Relaxed point defects in SbNb3 (Pm-3n)

Each is one defect in a periodic cell, named by the atoms that it adds and removes. Nearby atoms may have rearranged, and its site needn't be the most stable one. Unless it was free, the lattice is the bulk crystal's, which may come from another functional.

One Nb vacancy (Nb47Sb16), relaxed in r2SCAN:
63
Lattice="10.5621 0 0 0 10.5621 0 0 0 10.5621" pbc="T T T"
Sb 0.02 0 0.021
Sb 5.288 0 0.003
Nb 7.921 1.318 0.002
Nb 2.646 3.96 0.003
Nb 7.926 3.959 0.004
Sb 5.284 5.281 0.001
Nb 2.646 6.602 0.003
Nb 7.926 6.603 0.004
Nb 7.921 9.245 0.002
Nb 5.282 2.638 1.323
Nb 10.537 2.659 1.316
Nb 5.282 7.924 1.323
Nb 10.537 7.903 1.316
Nb 3.92 0 2.641
Nb 6.601 0 2.641
Nb 9.283 0 2.641
Sb 2.621 2.62 2.641
Sb 7.914 2.638 2.641
Nb 1.324 5.281 2.641
Nb 3.95 5.281 2.641
Nb 6.596 5.281 2.641
Nb 9.241 5.281 2.641
Sb 2.621 7.942 2.641
Sb 7.914 7.924 2.641
Nb 5.282 2.638 3.958
Nb 10.537 2.659 3.965
Nb 5.282 7.924 3.958
Nb 10.537 7.903 3.965
Sb 0.02 0 5.26
Sb 5.288 0 5.278
Nb 2.665 1.324 5.299
Nb 7.921 1.318 5.279
Nb 2.646 3.96 5.278
Nb 7.926 3.959 5.277
Sb 0.002 5.281 5.283
Sb 5.284 5.281 5.28
Nb 2.646 6.602 5.278
Nb 7.926 6.603 5.277
Nb 2.665 9.238 5.299
Nb 7.921 9.245 5.279
Nb 5.277 2.636 6.599
Nb 10.556 2.638 6.601
Nb 5.277 7.926 6.599
Nb 10.556 7.924 6.601
Nb 1.316 0 7.922
Nb 3.961 0 7.922
Nb 6.607 0 7.922
Nb 9.252 0 7.922
Sb 2.639 2.643 7.922
Sb 7.918 2.639 7.922
Nb 1.32 5.281 7.922
Nb 3.965 5.281 7.922
Nb 6.601 5.281 7.922
Nb 9.238 5.281 7.922
Sb 2.639 7.919 7.922
Sb 7.918 7.923 7.922
Nb 5.277 2.636 9.244
Nb 10.556 2.638 9.242
Nb 5.277 7.926 9.244
Nb 10.556 7.924 9.242
Nb 2.665 1.324 10.544
Nb 2.665 9.238 10.544
Sb 0.002 5.281 10.56

One Sb vacancy (Nb48Sb15), relaxed in r2SCAN:
63
Lattice="10.5621 0 0 0 10.5621 0 0 0 10.5621" pbc="T T T"
Sb 5.288 0 0.005
Nb 2.631 3.957 0.009
Nb 7.933 3.955 0
Sb 5.28 5.281 0.01
Nb 2.631 6.605 0.009
Nb 7.933 6.608 0
Nb 0.02 0 0.051
Nb 5.273 2.641 1.327
Nb 0.002 2.65 1.3
Nb 0.002 7.912 1.3
Nb 5.273 7.922 1.327
Nb 3.89 0 2.627
Nb 6.591 0 2.624
Nb 9.326 0 2.574
Sb 7.919 2.634 2.631
Nb 6.606 5.281 2.642
Sb 7.919 7.929 2.631
Sb 2.624 2.627 2.657
Nb 1.323 5.281 2.665
Nb 3.95 5.281 2.651
Nb 9.251 5.281 2.657
Sb 2.624 7.935 2.657
Nb 5.288 2.643 3.957
Nb 10.531 2.655 3.968
Nb 5.288 7.919 3.957
Nb 10.531 7.908 3.968
Sb 0.04 0 5.233
Sb 5.297 0 5.272
Nb 2.684 1.317 5.316
Nb 7.928 1.315 5.274
Nb 2.652 3.957 5.29
Nb 7.932 3.951 5.272
Sb 0.007 5.281 5.291
Sb 5.291 5.281 5.287
Nb 2.652 6.606 5.29
Nb 7.932 6.611 5.272
Nb 2.684 9.245 5.316
Nb 7.928 9.247 5.274
Nb 0.002 2.616 6.607
Nb 5.278 2.633 6.608
Nb 0.002 7.947 6.607
Nb 5.278 7.929 6.608
Nb 3.955 0 7.924
Nb 6.612 0 7.936
Nb 9.263 0 7.898
Sb 2.637 2.643 7.934
Sb 7.919 2.642 7.914
Nb 1.322 5.281 7.914
Nb 3.961 5.281 7.926
Nb 6.609 5.281 7.932
Nb 9.248 5.281 7.912
Sb 2.637 7.919 7.934
Sb 7.919 7.92 7.914
Nb 1.278 0 7.985
Nb 5.28 2.647 9.25
Nb 10.542 2.625 9.274
Nb 5.28 7.915 9.25
Nb 10.542 7.937 9.274
Nb 2.645 1.303 10.549
Nb 2.645 9.259 10.549
Nb 7.944 1.294 10.555
Sb 10.56 5.281 10.559
Nb 7.944 9.268 10.555
